Relaxed structures: R-3m As(0001) on R-3m Bi3Se4(0001)

4 cells of As(0001) on 3 of Bi3Se4(0001), with [11-20] along [10-10]; the film is strained by −0.5% and −0.5% in the plane and +1.5% along its normal. The learned potential PET-MAD placed the film on the substrate, for up to three pairs of terminations. DFT then relaxed up to 6 Å on each side of the interface, with the rest of the substrate held and the rest of the film rigid, and the same atoms of each slab alone.

The interface (As32Bi9Se12), relaxed in r2SCAN+rVV10:
53
Lattice="0 7.4947 0 -6.4906 -3.7473 0 0 0 38.4" pbc="T T F"
Se -4.329 0.002 6.518
Se -0.002 0.002 6.518
Se -2.166 3.749 6.518
Bi -2.163 -1.249 7.912
Bi -4.326 2.499 7.912
Bi 0.001 2.499 7.912
Se -4.328 -2.497 9.896
Se -2.164 1.25 9.896
Se -0.001 4.997 9.896
Bi -4.327 0 11.527
Bi 0 0 11.527
Bi -2.163 3.747 11.527
Se -6.466 -1.238 13.15
Se -4.351 2.514 13.151
Se -2.164 6.218 13.153
Bi -2.162 1.248 15.041
Bi -4.325 4.993 15.147
Bi 0 4.996 15.141
Se -4.273 0.032 16.491
Se -0.055 0.027 16.497
Se -2.164 3.686 16.497
As -5.385 -0.606 19.723
As -2.111 1.281 19.691
As -5.331 3.138 19.718
As -2.107 5.059 19.719
As -4.27 -2.462 21.02
As -1.007 -0.567 21.013
As -4.265 1.26 21.013
As -1.055 3.165 21.015
As -6.437 -2.463 23.347
As -3.191 -0.591 23.347
As -6.437 1.283 23.346
As -3.194 3.157 23.348
As -5.354 -0.585 24.627
As -2.108 1.288 24.627
As -5.354 3.162 24.627
As -2.108 5.036 24.627
As -4.27 -2.457 26.965
As -1.024 -0.584 26.965
As -4.27 1.29 26.965
As -1.024 3.164 26.965
As -6.434 -2.459 28.249
As -3.189 -0.585 28.249
As -6.434 1.288 28.249
As -3.189 3.162 28.249
As -5.348 -0.582 30.582
As -2.103 1.292 30.582
As -5.348 3.166 30.582
As -2.103 5.039 30.582
As -4.266 -2.455 31.881
As -1.021 -0.582 31.881
As -4.266 1.292 31.881
As -1.021 3.166 31.881

The strained slab of R-3m As(0001) alone (As32), relaxed in r2SCAN+rVV10:
32
Lattice="0 7.4947 0 -6.4906 -3.7473 0 0 0 25.6" pbc="T T F"
As -5.347 -0.586 6.703
As -2.103 1.288 6.701
As -5.348 3.161 6.7
As -2.104 5.034 6.701
As -4.266 -2.46 8.004
As -1.02 -0.587 8
As -4.266 1.288 8.002
As -1.02 3.161 8.002
As -6.436 -2.464 10.36
As -3.19 -0.591 10.36
As -6.436 1.284 10.359
As -3.189 3.157 10.362
As -5.354 -0.591 11.646
As -2.109 1.282 11.646
As -5.354 3.156 11.646
As -2.109 5.03 11.646
As -4.271 -2.463 13.983
As -1.025 -0.59 13.983
As -4.271 1.284 13.983
As -1.025 3.158 13.983
As -6.435 -2.465 15.268
As -3.19 -0.591 15.268
As -6.435 1.282 15.268
As -3.19 3.156 15.268
As -5.349 -0.588 17.601
As -2.104 1.286 17.601
As -5.349 3.16 17.601
As -2.104 5.033 17.601
As -4.267 -2.461 18.899
As -1.021 -0.588 18.899
As -4.267 1.286 18.899
As -1.021 3.16 18.899
